Relaxed structures: Fm-3m Pt(100) on P4/mmm Sr2Nb5O9(001)

9 cells of Pt(100) on 4 of Sr2Nb5O9(001), with [01-1] along [100]; the film is strained by −0.8% and −0.8% in the plane and +1.4% along its normal. The learned potential PET-MAD placed the film on the substrate, for up to three pairs of terminations. DFT then relaxed up to 6 Å on each side of the interface, with the rest of the substrate held and the rest of the film rigid, and the same atoms of each slab alone.

The interface (Nb20O36Pt54Sr8), relaxed in r2SCAN+rVV10:
118
Lattice="8.28 0 0 0 8.28 0 0 0 35.84" pbc="T T F"
O 2.045 2.054 6.598
O 6.185 2.054 6.598
O 2.045 6.194 6.598
O 6.185 6.194 6.598
Sr 0.017 0.004 6.935
Sr 4.157 0.004 6.935
Sr 0.017 4.144 6.935
Sr 4.157 4.144 6.935
Nb 2.071 2.069 8.547
O 4.137 2.071 8.545
Nb 6.211 2.069 8.547
O 8.277 2.071 8.545
O 2.075 4.136 8.545
O 6.215 4.136 8.545
Nb 2.071 6.209 8.547
O 4.137 6.211 8.545
Nb 6.211 6.209 8.547
O 8.277 6.211 8.545
O 2.075 8.276 8.545
O 6.215 8.276 8.545
O 2.061 2.063 10.501
O 6.201 2.063 10.501
O 2.061 6.204 10.501
O 6.201 6.204 10.501
Sr 0.005 0.003 10.73
Sr 4.145 0.003 10.73
Sr 0.005 4.143 10.73
Sr 4.145 4.143 10.73
O 0.003 2.069 12.399
O 4.133 2.069 12.398
O 2.069 4.145 12.432
O 6.209 4.143 12.399
O 0.005 6.209 12.432
O 4.131 6.208 12.432
O 2.069 8.271 12.432
O 6.209 8.273 12.399
Nb 2.067 2.068 12.643
Nb 6.208 2.068 12.621
Nb 2.068 6.208 12.636
Nb 6.207 6.208 12.643
Nb 6.208 0.011 14.573
Nb 4.151 2.068 14.573
Nb 8.266 2.068 14.573
O 4.139 4.138 14.605
Nb 6.209 4.126 14.573
O 8.278 4.138 14.607
Nb 2.068 4.158 14.63
Nb 0.018 6.208 14.63
Nb 4.119 6.208 14.63
Nb 2.068 8.259 14.63
O 4.139 8.279 14.606
O 8.278 8.278 14.605
O 6.207 0.012 16.57
O 2.07 0.069 16.613
O 4.153 2.067 16.57
O 8.265 2.07 16.57
O 2.068 4.067 16.613
O 6.209 4.124 16.57
O 4.209 6.209 16.613
O 8.207 6.207 16.613
Nb 6.209 2.068 16.94
Nb 2.07 2.068 17.162
Nb 6.209 6.208 17.162
Nb 2.07 6.208 17.332
Pt 0.725 4.861 19.336
Pt 3.419 4.861 19.336
Pt 0.725 7.555 19.336
Pt 3.419 7.555 19.336
Pt 0.733 2.068 19.365
Pt 3.411 2.068 19.365
Pt 6.213 2.068 19.364
Pt 6.213 4.869 19.365
Pt 6.213 7.547 19.365
Pt 2.072 0.676 21.402
Pt 4.833 0.689 21.363
Pt 7.591 0.689 21.363
Pt 4.833 3.447 21.363
Pt 7.591 3.447 21.363
Pt 2.073 3.46 21.402
Pt 2.072 6.208 21.42
Pt 4.821 6.208 21.402
Pt 7.604 6.208 21.402
Pt 0.688 2.068 23.382
Pt 3.457 2.068 23.382
Pt 6.212 2.068 23.391
Pt 0.688 4.823 23.384
Pt 3.457 4.823 23.384
Pt 6.212 4.824 23.382
Pt 0.688 7.593 23.384
Pt 3.457 7.593 23.384
Pt 6.212 7.592 23.382
Pt 2.072 0.688 25.355
Pt 4.832 0.688 25.355
Pt 7.592 0.688 25.355
Pt 2.072 3.448 25.355
Pt 4.832 3.448 25.355
Pt 7.592 3.448 25.355
Pt 2.072 6.208 25.355
Pt 4.832 6.208 25.355
Pt 7.592 6.208 25.355
Pt 0.693 2.067 27.341
Pt 3.453 2.067 27.341
Pt 6.213 2.067 27.341
Pt 0.693 4.827 27.341
Pt 3.453 4.827 27.341
Pt 6.213 4.827 27.341
Pt 0.693 7.587 27.341
Pt 3.453 7.587 27.341
Pt 6.213 7.587 27.341
Pt 2.073 0.69 29.278
Pt 4.833 0.69 29.278
Pt 7.593 0.69 29.278
Pt 2.073 3.45 29.278
Pt 4.833 3.45 29.278
Pt 7.593 3.45 29.278
Pt 2.073 6.21 29.278
Pt 4.833 6.21 29.278
Pt 7.593 6.21 29.278

The strained slab of Fm-3m Pt(100) alone (Pt54), relaxed in r2SCAN+rVV10:
54
Lattice="8.28 0 0 0 8.28 0 0 0 23.04" pbc="T T F"
Pt 0.702 2.067 6.605
Pt 3.462 2.067 6.605
Pt 6.222 2.067 6.605
Pt 0.703 4.827 6.605
Pt 3.462 4.827 6.605
Pt 6.222 4.827 6.605
Pt 0.702 7.587 6.605
Pt 3.462 7.587 6.606
Pt 6.222 7.587 6.605
Pt 2.082 0.687 8.558
Pt 4.843 0.687 8.558
Pt 7.602 0.687 8.558
Pt 2.083 3.447 8.558
Pt 4.843 3.447 8.557
Pt 7.603 3.447 8.557
Pt 2.083 6.207 8.559
Pt 4.843 6.207 8.558
Pt 7.603 6.207 8.558
Pt 0.702 2.066 10.533
Pt 3.462 2.066 10.533
Pt 6.222 2.066 10.533
Pt 0.702 4.826 10.534
Pt 3.462 4.826 10.534
Pt 6.222 4.826 10.533
Pt 0.702 7.586 10.534
Pt 3.462 7.586 10.534
Pt 6.222 7.586 10.533
Pt 2.083 0.685 12.51
Pt 4.843 0.685 12.51
Pt 7.603 0.685 12.51
Pt 2.083 3.445 12.51
Pt 4.843 3.445 12.51
Pt 7.603 3.445 12.51
Pt 2.083 6.205 12.51
Pt 4.843 6.205 12.51
Pt 7.603 6.205 12.51
Pt 0.703 2.065 14.496
Pt 3.463 2.065 14.496
Pt 6.223 2.065 14.496
Pt 0.703 4.825 14.496
Pt 3.463 4.825 14.496
Pt 6.223 4.825 14.496
Pt 0.703 7.585 14.496
Pt 3.463 7.585 14.496
Pt 6.223 7.585 14.496
Pt 2.083 0.687 16.432
Pt 4.843 0.687 16.432
Pt 7.603 0.687 16.432
Pt 2.083 3.447 16.432
Pt 4.843 3.447 16.432
Pt 7.603 3.447 16.432
Pt 2.083 6.207 16.432
Pt 4.843 6.207 16.432
Pt 7.603 6.207 16.432

The interface (Nb20O36Pt54Sr8), relaxed in r2SCAN+rVV10:
118
Lattice="8.28 0 0 0 8.28 0 0 0 36" pbc="T T F"
O 2.065 0.002 6.55
O 6.205 0.002 6.55
O 2.065 4.143 6.55
O 6.205 4.143 6.55
O 0.001 2.073 6.552
O 4.141 2.073 6.552
O 0.001 6.213 6.552
O 4.141 6.213 6.552
Nb 2.075 2.077 6.67
Nb 6.215 2.077 6.67
Nb 2.075 6.217 6.67
Nb 6.215 6.217 6.67
Nb 0.001 2.069 8.609
Nb 4.141 2.069 8.609
Nb 2.073 4.134 8.61
Nb 6.213 4.134 8.61
Nb 0.001 6.209 8.609
Nb 4.141 6.209 8.609
Nb 2.073 8.274 8.61
Nb 6.213 8.274 8.61
O 0.001 4.139 8.733
O 4.141 4.139 8.733
O 0.001 8.279 8.733
O 4.141 8.279 8.733
Nb 2.072 2.071 10.65
Nb 6.212 2.071 10.65
Nb 2.072 6.21 10.65
Nb 6.212 6.21 10.65
O 2.07 0 10.8
O 6.21 0 10.8
O 0 2.07 10.8
O 4.14 2.07 10.8
O 2.07 4.14 10.8
O 6.21 4.14 10.8
O 0 6.21 10.8
O 4.14 6.21 10.8
Sr 4.006 0.081 12.616
Sr 8.186 0.17 12.629
Sr 8.119 4.23 12.645
Sr 4.062 4.259 12.627
O 2.072 1.865 12.715
O 6.409 2.149 12.724
O 6.111 5.945 12.732
O 2.359 6.237 12.721
O 0.043 6.413 14.217
O 5.989 8.236 14.275
O 4.183 2.259 14.416
O 1.904 4.116 14.373
Nb 1.89 6.37 14.644
O 0.037 1.924 14.716
Nb 1.927 2.234 14.66
Nb 6.071 2.223 14.688
Nb 6.047 6.377 14.676
O 6.386 4.116 14.841
O 2.199 8.259 14.762
O 4.16 6.083 14.908
O 6.141 1.607 16.414
O 2.381 2.194 16.448
O 1.719 5.894 16.424
O 6.703 6.491 16.387
Sr 8.175 0.179 16.948
Sr 4.01 0.333 16.922
Sr 8.009 4.463 17.019
Sr 3.585 4.368 17.051
Pt 1.873 0.3 19.586
Pt 4.651 3.04 19.619
Pt 7.383 3.033 19.641
Pt 1.856 3.053 19.567
Pt 1.871 5.837 19.585
Pt 4.65 5.838 19.583
Pt 4.645 0.295 19.744
Pt 7.382 5.835 19.673
Pt 7.383 0.296 19.75
Pt 0.513 1.687 21.632
Pt 3.235 1.694 21.615
Pt 0.506 4.435 21.591
Pt 3.248 4.44 21.562
Pt 6.001 4.437 21.615
Pt 0.515 7.192 21.639
Pt 3.239 7.18 21.617
Pt 6.01 1.696 21.682
Pt 6.004 7.177 21.683
Pt 1.877 0.298 23.619
Pt 4.621 0.296 23.623
Pt 7.4 0.296 23.631
Pt 1.876 3.066 23.604
Pt 4.622 3.066 23.614
Pt 7.4 3.064 23.619
Pt 1.877 5.808 23.605
Pt 4.623 5.806 23.62
Pt 7.4 5.806 23.616
Pt 0.493 1.675 25.587
Pt 3.253 1.675 25.587
Pt 6.013 1.675 25.587
Pt 0.493 4.435 25.587
Pt 3.253 4.435 25.587
Pt 6.013 4.435 25.587
Pt 0.493 7.195 25.587
Pt 3.253 7.195 25.587
Pt 6.013 7.195 25.587
Pt 1.873 0.295 27.573
Pt 4.633 0.295 27.573
Pt 7.394 0.295 27.573
Pt 1.873 3.055 27.573
Pt 4.633 3.055 27.573
Pt 7.394 3.055 27.573
Pt 1.873 5.815 27.573
Pt 4.633 5.815 27.573
Pt 7.394 5.815 27.573
Pt 0.494 1.677 29.51
Pt 3.254 1.677 29.51
Pt 6.014 1.677 29.51
Pt 0.494 4.438 29.51
Pt 3.254 4.438 29.51
Pt 6.014 4.438 29.51
Pt 0.494 7.197 29.51
Pt 3.254 7.197 29.51
Pt 6.014 7.197 29.51
